Relaxed point defects in Sn2O3 (Pca21)

Each is one defect in a periodic cell, named by the atoms that it adds and removes. Nearby atoms may have rearranged, and its site needn't be the most stable one. Unless it was free, the lattice is the bulk crystal's, which may come from another functional.

One interstitial Sn atom (O48Sn33, charge -4), loosely relaxed in r2SCAN+rVV10:
81
Lattice="5.7299 -9.7416 0 5.7299 9.7416 0 5.7299 0 10.5801" pbc="T T T"
O 9.51 -2.297 0.325
O 6.568 -7.616 0.445
O 6.634 -2.458 0.382
O 3.633 -2.279 0.442
O 9.408 2.232 0.449
O 6.567 2.253 0.357
O 6.586 7.173 0.449
O 3.72 2.488 0.484
Sn 5.401 -4.515 1.236
Sn 5.276 -1.269 1.301
Sn 11.043 -1.233 1.258
Sn 2.459 1.101 1.275
Sn 8.018 1.067 1.298
Sn 8.342 -3.69 1.383
Sn 5.365 3.669 1.383
Sn 8.2 5.941 1.413
Sn 10.872 2.679 1.913
O 3.758 -0.121 2.225
O 9.47 -0.08 2.187
O 12.447 -0.115 2.183
O 6.523 0.049 2.238
O 7.846 -7.549 3.002
O 7.873 -2.464 3.005
O 10.666 -2.256 2.991
O 7.851 2.187 3.041
O 4.98 -2.224 3.133
O 4.999 2.547 3.141
O 7.843 7.06 3.187
Sn 6.254 -3.796 3.931
Sn 3.372 -1.24 3.941
Sn 9.109 -1.214 3.933
Sn 8.995 -6.172 4.03
Sn 11.947 1.061 3.952
Sn 6.238 1.159 3.969
Sn 6.07 6.07 3.998
Sn 8.511 3.816 4.359
O 10.52 4.338 4.441
O 10.655 -0.208 4.927
O 4.907 -0.059 4.888
O 7.799 0.046 4.882
O 13.513 0.009 4.866
O 9.473 -2.406 5.608
O 12.345 2.238 5.645
O 6.617 2.283 5.674
O 9.438 7.481 5.692
O 9.421 -7.291 5.795
O 12.304 -2.661 5.797
O 6.552 -2.541 5.797
O 9.359 2.506 5.812
Sn 11.074 3.68 6.464
Sn 8.139 -3.707 6.578
Sn 10.982 -1.331 6.623
Sn 5.274 -1.212 6.587
Sn 8.149 1.132 6.635
Sn 13.826 1.134 6.602
Sn 11.025 -6.13 6.659
Sn 8.269 6.099 6.703
O 9.386 -0.231 7.503
O 15.161 -0.096 7.509
O 12.246 0.018 7.488
O 6.538 0.102 7.505
O 10.583 -2.431 8.321
O 13.462 2.203 8.325
O 7.727 2.283 8.317
O 10.613 7.423 8.294
O 7.764 -2.647 8.418
O 13.549 -2.503 8.392
O 10.577 2.423 8.389
O 10.634 -7.186 8.457
Sn 11.961 -3.828 9.11
Sn 14.82 -1.196 9.233
Sn 11.884 1.145 9.216
Sn 6.22 1.186 9.244
Sn 9.061 -1.307 9.255
Sn 9.077 3.559 9.292
Sn 11.836 6.071 9.323
Sn 8.959 -6.228 9.431
O 10.634 -0.164 10.142
O 16.415 -0.131 10.107
O 13.469 0.035 10.122
O 7.823 0.066 10.083

One interstitial Sn atom (O48Sn33, charge +3, atomic moments summing to 0.8 μB), loosely relaxed in r2SCAN+rVV10:
81
Lattice="5.7299 -9.7416 0 5.7299 9.7416 0 5.7299 0 10.5801" pbc="T T T"
O 6.559 -7.519 0.312
O 9.479 -2.387 0.333
O 3.767 -2.247 0.318
O 6.75 2.32 0.319
O 6.542 -2.449 0.448
O 9.474 2.517 0.478
O 6.593 7.168 0.53
O 3.552 2.537 0.622
Sn 2.288 1.03 1.227
Sn 8.204 1.104 1.225
Sn 10.981 -1.259 1.296
Sn 5.24 -1.109 1.279
Sn 5.372 -6.191 1.363
Sn 8.085 -3.458 1.362
Sn 8.314 6.233 1.425
Sn 6.386 3.731 1.761
O 9.415 -0.163 2.189
O 3.661 -0.076 2.209
O 12.246 0.035 2.221
O 6.591 0.103 2.183
Sn 3.513 3.674 2.354
O 7.709 -7.404 2.874
O 4.803 -2.277 2.935
O 7.732 2.407 2.871
O 10.53 -2.36 2.984
O 5.109 2.564 3.032
O 10.637 2.495 3.146
O 7.71 -2.571 3.179
O 7.736 7.24 3.16
Sn 9.067 -1.212 3.941
Sn 6.214 1.139 3.931
Sn 11.933 1.155 3.92
Sn 3.325 -1.161 3.95
Sn 5.97 -3.526 4.071
Sn 9.077 3.598 4.067
Sn 6.108 6.189 4.073
O 4.915 -0.104 4.847
O 10.669 -0.123 4.831
O 7.831 0.139 4.8
O 13.525 0.17 4.845
Sn 8.088 -5.822 4.934
O 9.516 -2.332 5.62
O 6.634 2.288 5.593
O 12.414 2.45 5.568
O 9.536 7.402 5.589
O 6.604 -2.504 5.792
O 12.349 -2.487 5.796
O 9.477 2.511 5.816
O 9.372 -7.126 5.867
Sn 5.252 -1.2 6.594
Sn 11.006 -1.174 6.581
Sn 13.881 1.15 6.633
Sn 8.114 1.187 6.591
Sn 11.146 -6.166 6.659
Sn 8.223 -3.45 6.734
Sn 8.243 6.154 6.676
Sn 10.99 3.606 6.813
O 9.383 -0.128 7.449
O 15.127 -0.153 7.49
O 6.529 0.09 7.464
O 12.229 0.177 7.457
O 10.541 -2.307 8.243
O 13.384 2.345 8.24
O 7.662 2.303 8.275
O 10.554 7.389 8.265
O 10.572 -7.253 8.378
O 13.449 -2.545 8.419
O 7.723 -2.538 8.474
O 10.542 2.515 8.51
Sn 9.073 -1.17 9.2
Sn 14.788 -1.245 9.223
Sn 6.133 1.152 9.192
Sn 11.93 1.217 9.244
Sn 8.979 -6.174 9.297
Sn 11.791 -3.586 9.295
Sn 8.896 3.561 9.395
Sn 11.797 6.126 9.366
O 16.352 -0.165 10.141
O 7.726 0.043 10.068
O 10.618 -0.039 10.125
O 13.514 0.076 10.079

One interstitial Sn atom (O48Sn33, charge +1, atomic moments summing to 0.6 μB), loosely relaxed in r2SCAN+rVV10:
81
Lattice="5.7299 -9.7416 0 5.7299 9.7416 0 5.7299 0 10.5801" pbc="T T T"
O 6.53 -7.482 0.332
O 3.739 -2.191 0.308
O 6.756 2.306 0.313
O 6.521 -2.37 0.386
O 9.438 -2.372 0.36
O 9.482 2.508 0.477
O 3.537 2.563 0.624
O 6.599 7.119 0.564
Sn 8.216 1.093 1.226
Sn 7.992 -3.52 1.323
Sn 10.987 -1.284 1.29
Sn 5.218 -1.077 1.266
Sn 2.289 1.106 1.26
Sn 5.359 -6.129 1.377
Sn 8.416 6.19 1.451
Sn 6.423 3.748 1.751
O 9.433 -0.165 2.191
O 3.653 -0.045 2.219
O 12.247 0.037 2.202
O 6.61 0.068 2.176
Sn 3.637 3.809 2.372
O 7.699 -7.395 2.932
O 4.798 -2.264 2.908
O 7.789 2.316 2.896
O 10.567 -2.338 3.006
O 5.171 2.523 2.991
O 7.702 -2.587 3.171
O 10.652 2.544 3.154
O 7.753 7.214 3.168
Sn 3.337 -1.168 3.943
Sn 9.052 -1.231 3.927
Sn 6.238 1.12 3.923
Sn 11.927 1.151 3.904
Sn 5.956 -3.552 4.087
Sn 9.036 3.592 4.054
Sn 6.111 6.166 4.062
O 4.936 -0.128 4.85
O 10.651 -0.113 4.813
O 7.819 0.111 4.823
O 13.518 0.122 4.84
Sn 7.984 -5.833 4.886
O 9.508 -2.313 5.615
O 6.605 2.283 5.598
O 12.346 2.316 5.606
O 9.54 7.39 5.591
O 9.331 -7.14 5.831
O 6.621 -2.555 5.827
O 12.335 -2.495 5.796
O 9.448 2.519 5.807
Sn 11.076 -6.154 6.614
Sn 5.278 -1.231 6.603
Sn 10.992 -1.16 6.558
Sn 13.87 1.125 6.616
Sn 8.092 1.206 6.594
Sn 8.232 6.133 6.658
Sn 8.308 -3.512 6.787
Sn 11.004 3.599 6.771
O 9.379 -0.095 7.445
O 15.129 -0.175 7.482
O 6.511 0.109 7.476
O 12.245 0.131 7.478
O 10.529 -2.267 8.241
O 13.41 2.321 8.238
O 7.679 2.3 8.301
O 10.567 7.38 8.287
O 10.566 -7.229 8.374
O 13.46 -2.567 8.41
O 7.703 -2.468 8.476
O 10.572 2.524 8.492
Sn 14.792 -1.262 9.23
Sn 9.052 -1.119 9.201
Sn 6.129 1.181 9.212
Sn 11.941 1.218 9.232
Sn 8.959 -6.163 9.317
Sn 11.767 -3.557 9.284
Sn 8.935 3.574 9.407
Sn 11.858 6.123 9.368
O 16.359 -0.168 10.139
O 10.602 0.007 10.121
O 7.713 0.082 10.102
O 13.531 0.082 10.067

One interstitial Sn atom (O48Sn33, charge -1, atomic moments summing to 0.6 μB), loosely relaxed in r2SCAN+rVV10:
81
Lattice="5.7299 -9.7416 0 5.7299 9.7416 0 5.7299 0 10.5801" pbc="T T T"
O 6.556 -7.427 0.342
O 3.715 -2.256 0.337
O 9.466 -2.182 0.42
O 6.627 2.264 0.374
O 9.386 2.434 0.421
O 3.658 2.566 0.479
O 6.582 7.143 0.486
O 6.495 -2.575 0.552
Sn 4.11 5.483 0.627
Sn 5.209 -6.166 1.321
Sn 5.213 -1.186 1.311
Sn 11.053 -1.165 1.286
Sn 8.128 1.079 1.253
Sn 2.409 1.242 1.279
Sn 8.271 6.149 1.407
Sn 6.062 3.657 1.814
Sn 7.405 -4.012 1.874
O 3.663 -0.078 2.219
O 9.456 -0.073 2.224
O 6.554 0.037 2.211
O 12.297 0.131 2.197
O 7.667 2.292 2.921
O 7.728 -7.454 3.017
O 4.762 -2.32 2.99
O 10.628 -2.29 2.978
O 10.607 2.58 3.147
O 4.947 2.509 3.174
O 7.726 7.193 3.162
O 7.662 -2.566 3.335
Sn 3.298 -1.18 3.948
Sn 9.073 -1.248 3.903
Sn 11.919 1.212 3.94
Sn 9.016 -6.161 3.985
Sn 6.198 1.102 3.954
Sn 8.942 3.615 4.065
Sn 6.089 6.162 4.074
Sn 5.789 -3.641 4.268
O 10.662 -0.113 4.822
O 7.818 0.09 4.814
O 4.907 -0.142 4.862
O 13.502 0.108 4.864
O 9.54 -2.316 5.629
O 6.632 2.278 5.597
O 12.342 2.323 5.64
O 9.508 7.394 5.623
O 9.445 -7.212 5.78
O 12.348 -2.52 5.819
O 9.446 2.515 5.776
O 6.58 -2.529 5.871
Sn 5.251 -1.203 6.624
Sn 11.012 -1.167 6.579
Sn 8.124 1.16 6.553
Sn 13.852 1.203 6.596
Sn 11.106 -6.17 6.66
Sn 8.252 -3.577 6.676
Sn 11.076 3.621 6.676
Sn 8.234 6.107 6.695
O 9.425 -0.079 7.468
O 15.108 -0.142 7.484
O 6.522 0.106 7.47
O 12.266 0.136 7.491
O 7.659 2.259 8.22
O 10.632 -2.248 8.296
O 13.434 2.325 8.282
O 10.595 7.383 8.3
O 10.595 -7.243 8.391
O 7.82 -2.426 8.377
O 10.603 2.536 8.428
O 13.517 -2.574 8.462
Sn 14.82 -1.216 9.241
Sn 9.096 -1.137 9.226
Sn 6.19 1.185 9.222
Sn 11.919 1.215 9.241
Sn 11.992 6.05 9.171
Sn 8.982 -6.132 9.293
Sn 11.841 -3.596 9.324
Sn 8.91 3.487 9.302
O 16.394 -0.101 10.118
O 7.778 0.122 10.131
O 13.49 0.052 10.094
O 10.652 -0.076 10.152

One interstitial Sn atom (O48Sn33, charge -3, atomic moments summing to 0.6 μB), loosely relaxed in r2SCAN+rVV10:
81
Lattice="5.7299 -9.7416 0 5.7299 9.7416 0 5.7299 0 10.5801" pbc="T T T"
O 9.496 -2.306 0.323
O 6.541 -7.632 0.45
O 6.593 -2.484 0.405
O 3.623 -2.272 0.416
O 6.564 2.235 0.358
O 6.581 7.18 0.439
O 9.409 2.239 0.47
O 3.713 2.49 0.492
Sn 5.38 -4.552 1.257
Sn 5.246 -1.244 1.279
Sn 11.038 -1.238 1.265
Sn 2.441 1.104 1.275
Sn 8.016 1.052 1.296
Sn 8.381 -3.711 1.418
Sn 5.375 3.651 1.38
Sn 8.186 5.962 1.397
Sn 10.863 2.624 1.956
O 3.746 -0.11 2.22
O 9.469 -0.093 2.184
O 12.441 -0.121 2.193
O 6.518 0.03 2.233
O 7.844 -7.553 3.001
O 7.861 -2.484 3.04
O 10.647 -2.279 2.988
O 7.846 2.166 3.036
O 4.928 -2.227 3.089
O 4.996 2.548 3.147
O 7.821 7.061 3.184
Sn 6.18 -3.719 3.91
Sn 3.343 -1.226 3.928
Sn 9.111 -1.215 3.938
Sn 8.997 -6.19 4.019
Sn 11.949 1.074 3.965
Sn 6.243 1.154 3.963
Sn 6.069 6.071 4.009
Sn 8.588 3.822 4.308
O 10.582 4.467 4.59
O 10.658 -0.209 4.92
O 4.92 -0.085 4.867
O 7.796 0.031 4.888
O 13.516 0.025 4.873
O 9.475 -2.401 5.622
O 6.522 -2.621 5.745
O 6.639 2.279 5.659
O 12.369 2.258 5.655
O 9.442 7.481 5.669
O 9.452 -7.282 5.792
O 12.301 -2.653 5.801
O 9.398 2.526 5.799
Sn 11.117 3.674 6.545
Sn 8.161 -3.7 6.596
Sn 10.989 -1.311 6.62
Sn 5.281 -1.221 6.566
Sn 8.165 1.145 6.617
Sn 13.844 1.149 6.607
Sn 11.057 -6.173 6.673
Sn 8.275 6.117 6.675
O 9.389 -0.217 7.495
O 15.171 -0.101 7.498
O 12.258 0.032 7.484
O 6.55 0.086 7.486
O 10.577 -2.405 8.314
O 13.477 2.211 8.336
O 7.715 2.286 8.303
O 10.609 7.412 8.269
O 7.749 -2.634 8.39
O 13.538 -2.49 8.376
O 10.568 2.402 8.396
O 10.635 -7.213 8.458
Sn 11.966 -3.72 9.173
Sn 9.046 -1.292 9.239
Sn 14.829 -1.195 9.224
Sn 11.895 1.14 9.213
Sn 6.22 1.168 9.238
Sn 9.067 3.546 9.296
Sn 11.825 6.066 9.316
Sn 8.986 -6.235 9.438
O 10.627 -0.16 10.126
O 16.412 -0.146 10.106
O 13.467 0.018 10.122
O 7.816 0.073 10.079

One interstitial O atom (O49Sn32, charge +2), loosely relaxed in r2SCAN+rVV10:
81
Lattice="5.7299 -9.7416 0 5.7299 9.7416 0 5.7299 0 10.5801" pbc="T T T"
O 6.601 -7.485 0.332
O 9.552 -2.437 0.284
O 6.613 2.256 0.338
O 3.814 -2.365 0.353
O 3.725 2.494 0.511
O 9.445 2.482 0.472
O 6.606 7.22 0.486
O 6.697 -2.67 0.706
Sn 2.388 1.137 1.236
Sn 5.267 -1.219 1.324
Sn 11.03 -1.185 1.279
Sn 8.113 1.167 1.284
Sn 5.367 3.638 1.331
Sn 5.332 -6.196 1.383
Sn 8.222 6.141 1.419
Sn 8.431 -3.218 1.716
O 9.342 -0.213 2.16
O 3.656 -0.114 2.192
O 6.531 0.081 2.216
O 12.26 0.101 2.213
O 8.993 -4.977 2.465
O 7.64 -7.439 2.928
O 10.392 -2.397 2.881
O 4.784 -2.32 3.001
O 7.712 2.27 2.986
O 10.572 2.47 3.132
O 4.921 2.58 3.15
O 7.669 7.251 3.144
O 7.672 -2.464 3.372
Sn 8.968 -6.368 3.912
Sn 3.3 -1.175 3.941
Sn 9.092 -1.121 4.031
Sn 6.227 1.18 3.951
Sn 11.904 1.185 3.952
Sn 5.939 -3.6 4.142
Sn 8.953 3.553 4.051
Sn 6.063 6.168 4.055
O 4.903 -0.068 4.835
O 13.559 0.197 4.823
O 10.712 -0.16 4.854
O 7.795 0.126 4.889
O 9.544 -2.333 5.637
O 6.63 2.308 5.635
O 12.371 2.359 5.589
O 9.521 7.414 5.594
O 9.385 -6.986 5.768
O 6.549 -2.513 5.828
O 12.354 -2.498 5.78
O 9.467 2.486 5.795
Sn 8.201 -3.583 6.632
Sn 5.244 -1.151 6.579
Sn 11.021 -1.225 6.646
Sn 8.139 1.185 6.633
Sn 13.839 1.241 6.591
Sn 11.219 -6.104 6.731
Sn 11.072 3.579 6.705
Sn 8.241 6.156 6.684
O 9.401 -0.157 7.498
O 15.109 -0.08 7.453
O 6.535 0.108 7.49
O 12.261 0.136 7.473
O 10.62 -2.351 8.322
O 7.666 2.342 8.274
O 13.408 2.32 8.275
O 10.555 7.458 8.259
O 10.58 -7.258 8.371
O 7.779 -2.591 8.423
O 13.469 -2.53 8.45
O 10.577 2.495 8.441
Sn 9.086 -1.248 9.241
Sn 14.792 -1.185 9.198
Sn 6.177 1.171 9.219
Sn 11.914 1.166 9.24
Sn 8.975 -6.171 9.312
Sn 11.817 6.155 9.307
Sn 11.898 -3.628 9.404
Sn 8.962 3.573 9.354
O 10.682 -0.177 10.143
O 16.366 -0.142 10.129
O 13.508 0.049 10.138
O 7.788 0.069 10.092

One interstitial O atom (O49Sn32, charge -2), loosely relaxed in r2SCAN+rVV10:
81
Lattice="5.7299 -9.7416 0 5.7299 9.7416 0 5.7299 0 10.5801" pbc="T T T"
O 6.598 2.284 0.349
O 6.509 -7.564 0.44
O 3.719 -2.276 0.386
O 9.471 -2.346 0.37
O 9.406 2.548 0.52
O 3.662 2.569 0.453
O 6.544 7.185 0.52
O 6.56 -2.611 0.582
Sn 5.283 -1.224 1.328
Sn 10.969 -1.189 1.302
Sn 2.403 1.188 1.294
Sn 8.103 1.201 1.317
Sn 5.296 3.584 1.35
Sn 5.366 -6.147 1.388
Sn 8.283 -3.734 1.425
Sn 8.21 6.155 1.395
O 3.683 -0.109 2.213
O 9.403 -0.076 2.201
O 6.513 0.139 2.218
O 12.297 0.055 2.225
O 7.727 -7.446 3
O 4.827 -2.328 3.022
O 10.576 -2.242 3.028
O 7.711 2.317 3.018
O 4.872 2.549 3.147
O 7.681 -2.384 3.184
O 10.631 2.509 3.159
O 7.75 7.196 3.168
Sn 11.953 1.172 3.943
Sn 6.186 -3.556 4.042
Sn 3.346 -1.205 3.958
Sn 9.043 -1.136 3.958
Sn 6.192 1.217 3.971
Sn 9.013 3.598 4.028
Sn 6.071 6.18 4.038
Sn 8.951 -6.135 4.067
O 13.539 0.096 4.845
O 4.941 -0.125 4.859
O 10.645 -0.073 4.862
O 7.791 0.175 4.877
O 9.471 -2.279 5.622
O 12.363 2.272 5.642
O 6.597 2.343 5.663
O 9.459 7.44 5.679
O 9.46 -7.257 5.809
O 12.28 -2.491 5.77
O 9.427 2.582 5.811
O 6.576 -2.542 5.853
Sn 5.259 -1.199 6.622
Sn 10.962 -1.167 6.602
Sn 13.867 1.157 6.602
Sn 8.11 1.254 6.632
Sn 11.053 -6.126 6.714
Sn 8.281 -3.557 6.744
Sn 8.145 6.163 6.705
Sn 11.118 3.543 6.754
O 9.355 -0.085 7.482
O 15.133 -0.141 7.523
O 12.318 0.04 7.495
O 6.51 0.15 7.499
O 10.513 -2.279 8.243
O 10.652 2.313 8.348
O 13.472 2.263 8.297
O 7.673 2.385 8.322
O 10.564 7.399 8.298
O 10.596 -7.201 8.466
O 13.417 -2.555 8.465
O 7.717 -2.48 8.462
Sn 9.087 -1.177 9.243
Sn 11.968 1.125 9.24
Sn 9.028 3.732 9.237
Sn 8.937 -6.131 9.344
Sn 14.775 -1.254 9.257
Sn 6.189 1.2 9.256
Sn 11.842 6.117 9.322
Sn 11.797 -3.74 9.435
O 16.382 -0.148 10.121
O 7.803 0.12 10.126
O 10.682 -0.141 10.167
O 13.53 0.073 10.17
O 13.389 -4.863 10.298

One interstitial O atom (O49Sn32, charge +1, atomic moments summing to 0.8 μB), loosely relaxed in r2SCAN+rVV10:
81
Lattice="5.7299 -9.7416 0 5.7299 9.7416 0 5.7299 0 10.5801" pbc="T T T"
O 9.561 -2.39 0.268
O 6.627 2.272 0.339
O 6.629 -7.461 0.35
O 3.809 -2.356 0.352
O 3.78 2.435 0.469
O 9.454 2.488 0.507
O 6.604 7.226 0.498
O 6.68 -2.629 0.666
Sn 5.258 -1.21 1.328
Sn 11.031 -1.17 1.283
Sn 2.408 1.175 1.282
Sn 8.102 1.179 1.298
Sn 5.353 -6.188 1.404
Sn 5.334 3.658 1.354
Sn 8.223 6.142 1.42
Sn 8.406 -3.218 1.644
O 8.898 -5.048 2.087
O 9.337 -0.199 2.162
O 3.655 -0.126 2.205
O 6.51 0.102 2.223
O 12.263 0.109 2.216
O 10.391 -2.39 2.879
O 7.691 -7.45 2.984
O 4.786 -2.335 2.998
O 7.7 2.278 3.002
O 10.59 2.477 3.151
O 4.87 2.629 3.159
O 7.671 7.235 3.155
O 7.679 -2.477 3.331
Sn 8.916 -6.169 3.958
Sn 3.302 -1.189 3.952
Sn 9.075 -1.12 4.019
Sn 6.171 1.222 3.951
Sn 11.937 1.189 3.961
Sn 5.969 -3.612 4.128
Sn 8.958 3.552 4.051
Sn 6.04 6.166 4.052
O 4.917 -0.105 4.829
O 10.699 -0.148 4.843
O 7.775 0.134 4.872
O 13.527 0.128 4.853
O 9.529 -2.325 5.633
O 6.619 2.316 5.645
O 12.352 2.318 5.633
O 9.521 7.401 5.608
O 9.442 -7.171 5.77
O 6.571 -2.533 5.826
O 12.331 -2.515 5.787
O 9.454 2.498 5.801
Sn 5.261 -1.171 6.581
Sn 11.015 -1.206 6.631
Sn 8.126 1.186 6.618
Sn 13.855 1.217 6.59
Sn 11.097 -6.146 6.694
Sn 8.229 -3.596 6.664
Sn 11.078 3.57 6.701
Sn 8.228 6.149 6.684
O 9.397 -0.146 7.493
O 15.124 -0.103 7.456
O 6.536 0.108 7.495
O 12.273 0.117 7.493
O 10.605 -2.339 8.307
O 7.703 2.308 8.291
O 13.435 2.3 8.289
O 10.573 7.454 8.267
O 10.606 -7.244 8.427
O 7.776 -2.565 8.437
O 10.601 2.499 8.434
O 13.477 -2.531 8.451
Sn 9.086 -1.225 9.248
Sn 14.802 -1.175 9.192
Sn 6.208 1.178 9.238
Sn 11.929 1.173 9.248
Sn 8.975 -6.18 9.342
Sn 11.829 6.158 9.32
Sn 11.879 -3.614 9.384
Sn 8.978 3.559 9.359
O 10.698 -0.18 10.137
O 16.382 -0.126 10.13
O 7.798 0.079 10.132
O 13.523 0.056 10.147

One interstitial O atom (O49Sn32, charge -1, atomic moments summing to 0.7 μB), loosely relaxed in r2SCAN+rVV10:
81
Lattice="5.7299 -9.7416 0 5.7299 9.7416 0 5.7299 0 10.5801" pbc="T T T"
O 6.512 -7.555 0.428
O 3.721 -2.281 0.38
O 9.483 -2.327 0.355
O 6.589 2.275 0.359
O 9.402 2.52 0.501
O 3.665 2.569 0.464
O 6.548 7.198 0.509
O 6.548 -2.566 0.577
Sn 5.249 -1.192 1.323
Sn 10.989 -1.18 1.306
Sn 2.392 1.194 1.292
Sn 8.102 1.186 1.314
Sn 5.335 -6.166 1.391
Sn 8.249 -3.566 1.416
Sn 5.311 3.57 1.362
Sn 8.204 6.156 1.395
O 3.67 -0.097 2.214
O 9.393 -0.105 2.198
O 6.525 0.11 2.224
O 12.293 0.066 2.231
O 7.714 -7.44 2.996
O 4.828 -2.305 3.018
O 10.565 -2.274 3.006
O 7.708 2.303 3.011
O 4.878 2.523 3.144
O 7.712 -2.472 3.18
O 10.614 2.496 3.161
O 7.745 7.206 3.163
Sn 11.946 1.177 3.95
Sn 8.971 -6.156 4.041
Sn 3.334 -1.194 3.96
Sn 9.063 -1.155 3.962
Sn 6.202 1.198 3.968
Sn 8.996 3.583 4.036
Sn 6.084 6.176 4.046
Sn 6.109 -3.576 4.055
O 13.537 0.11 4.849
O 4.933 -0.116 4.857
O 10.656 -0.094 4.861
O 7.794 0.14 4.873
O 9.483 -2.294 5.628
O 12.358 2.286 5.644
O 6.609 2.324 5.656
O 9.474 7.436 5.664
O 9.453 -7.222 5.799
O 6.575 -2.539 5.823
O 12.296 -2.497 5.782
O 9.432 2.556 5.811
Sn 5.262 -1.191 6.607
Sn 10.976 -1.178 6.61
Sn 8.116 1.235 6.632
Sn 13.864 1.178 6.598
Sn 11.083 -6.133 6.709
Sn 8.261 -3.572 6.719
Sn 11.104 3.546 6.746
Sn 8.174 6.158 6.7
O 9.371 -0.096 7.486
O 15.136 -0.12 7.504
O 6.523 0.134 7.499
O 12.313 0.057 7.497
O 10.535 -2.289 8.267
O 13.46 2.279 8.295
O 7.67 2.375 8.323
O 10.566 7.419 8.287
O 10.599 -7.217 8.448
O 7.727 -2.502 8.448
O 10.639 2.361 8.378
O 13.448 -2.563 8.481
Sn 9.079 -1.186 9.24
Sn 14.786 -1.216 9.234
Sn 11.955 1.139 9.238
Sn 8.961 -6.146 9.331
Sn 6.193 1.192 9.252
Sn 9.012 3.712 9.267
Sn 11.833 6.13 9.318
Sn 11.837 -3.7 9.416
O 16.382 -0.143 10.124
O 7.799 0.115 10.128
O 10.668 -0.13 10.156
O 13.524 0.077 10.159
O 13.375 -4.85 10.512

Sn in place of one O atom (O47Sn33, charge +2), loosely relaxed in r2SCAN+rVV10:
80
Lattice="5.7299 -9.7416 0 5.7299 9.7416 0 5.7299 0 10.5801" pbc="T T T"
O 6.633 2.274 0.308
O 6.605 -7.384 0.381
O 3.611 -2.269 0.361
O 9.492 -2.295 0.398
O 9.403 2.471 0.496
O 6.523 7.216 0.522
O 3.764 2.59 0.556
Sn 6.553 -3.752 0.783
Sn 5.24 -1.231 1.29
Sn 11.011 -1.101 1.278
Sn 8.063 1.14 1.309
Sn 2.439 1.24 1.319
Sn 5.231 -6.269 1.39
Sn 8.146 6.162 1.429
Sn 5.503 3.595 1.462
Sn 9.165 -3.759 1.899
O 3.69 -0.095 2.198
O 9.415 -0.061 2.211
O 6.504 0.109 2.242
O 12.277 0.165 2.199
O 10.539 -2.316 2.948
O 7.706 -7.391 2.997
O 7.666 2.338 2.97
O 4.815 -2.308 3.066
O 7.839 -2.566 3.16
O 4.867 2.591 3.2
O 10.607 2.594 3.176
O 7.707 7.249 3.2
Sn 3.343 -1.149 3.948
Sn 9.022 -1.101 3.947
Sn 11.951 1.229 3.948
Sn 6.176 1.224 3.966
Sn 8.934 -6.138 4.098
Sn 6.141 -3.537 4.082
Sn 8.899 3.615 4.071
Sn 6.129 6.199 4.134
O 10.658 -0.07 4.8
O 13.523 0.134 4.85
O 4.91 -0.049 4.884
O 7.774 0.187 4.873
O 9.497 -2.255 5.577
O 12.38 2.328 5.642
O 6.641 2.4 5.643
O 9.52 7.494 5.636
O 6.604 -2.471 5.806
O 9.457 2.545 5.794
O 9.467 -7.179 5.868
O 12.304 -2.535 5.894
Sn 10.956 -1.121 6.549
Sn 5.272 -1.14 6.615
Sn 8.127 1.247 6.63
Sn 13.857 1.176 6.606
Sn 8.263 -3.502 6.715
Sn 11.1 3.589 6.691
Sn 8.398 6.191 6.698
Sn 11.09 -6.208 6.755
O 9.37 -0.094 7.5
O 15.116 -0.11 7.525
O 12.247 0.104 7.482
O 6.515 0.185 7.502
O 10.409 -2.367 8.139
O 10.486 7.386 8.243
O 13.413 2.272 8.294
O 7.671 2.399 8.296
O 13.433 -2.536 8.428
O 7.648 -2.446 8.435
O 10.594 2.51 8.426
O 10.589 -7.168 8.505
Sn 11.735 -3.786 8.63
Sn 11.896 1.155 9.227
Sn 9.002 -1.168 9.253
Sn 14.777 -1.213 9.259
Sn 6.198 1.232 9.261
Sn 11.802 6.168 9.331
Sn 8.857 -6.163 9.355
Sn 9.028 3.611 9.366
O 10.625 -0.148 10.101
O 16.374 -0.095 10.105
O 13.458 0.019 10.17
O 7.779 0.188 10.15

Sn in place of one O atom (O47Sn33, charge +4), loosely relaxed in r2SCAN+rVV10:
80
Lattice="5.7299 -9.7416 0 5.7299 9.7416 0 5.7299 0 10.5801" pbc="T T T"
Sn 5.92 -3.646 0.235
O 3.855 -2.454 0.339
O 9.557 -2.321 0.329
O 6.625 -7.392 0.368
O 6.622 2.299 0.357
O 9.424 2.521 0.511
O 3.744 2.504 0.55
O 6.648 7.271 0.566
Sn 11.012 -1.148 1.317
Sn 2.387 1.221 1.34
Sn 8.099 1.188 1.324
Sn 5.283 -6.287 1.398
Sn 5.202 -1.083 1.395
Sn 5.376 3.562 1.437
Sn 8.167 6.183 1.568
Sn 8.854 -3.653 1.766
O 3.596 -0.13 2.231
O 9.402 -0.088 2.196
O 12.234 0.172 2.218
O 6.528 0.132 2.257
O 10.419 -2.441 2.905
O 7.688 -7.384 3.009
O 4.751 -2.315 2.995
O 7.686 2.344 2.994
O 7.707 -2.476 3.099
O 4.853 2.552 3.19
O 10.606 2.633 3.184
O 7.625 7.264 3.3
Sn 8.978 -1.111 3.931
Sn 3.298 -1.174 4.017
Sn 11.937 1.245 3.964
Sn 6.193 1.25 3.984
Sn 8.949 -6.143 4.097
Sn 6.102 -3.533 4.051
Sn 8.887 3.628 4.124
Sn 6.052 6.158 4.225
O 4.905 -0.052 4.844
O 10.645 -0.08 4.762
O 13.483 0.106 4.899
O 7.766 0.193 4.888
O 9.463 -2.228 5.566
O 6.67 2.427 5.638
O 9.597 7.439 5.635
O 12.399 2.331 5.65
O 6.62 -2.455 5.776
O 9.5 2.542 5.817
O 9.467 -7.202 5.857
O 12.148 -2.642 6.094
Sn 10.899 -1.037 6.541
Sn 5.318 -1.102 6.571
Sn 13.855 1.169 6.632
Sn 8.144 1.265 6.632
Sn 8.239 -3.483 6.702
Sn 11.148 3.563 6.737
Sn 11.076 -6.273 6.762
Sn 9.064 6.059 7.038
O 15.157 -0.105 7.517
O 9.377 -0.04 7.543
O 12.245 0.113 7.514
O 6.531 0.201 7.49
Sn 11.882 -3.674 7.97
O 10.406 -2.312 8.129
O 10.516 7.32 8.176
O 13.418 2.296 8.309
O 7.659 2.398 8.298
O 13.599 -2.563 8.415
O 10.594 -7.189 8.519
O 7.672 -2.431 8.461
O 10.598 2.524 8.474
Sn 8.891 -6.14 9.344
Sn 9.046 -1.184 9.264
Sn 14.802 -1.16 9.258
Sn 6.218 1.202 9.262
Sn 11.912 1.174 9.261
Sn 8.989 3.576 9.397
Sn 11.887 6.177 9.402
O 16.416 -0.13 10.115
O 10.655 -0.169 10.154
O 7.811 0.149 10.169
O 13.479 0.055 10.191
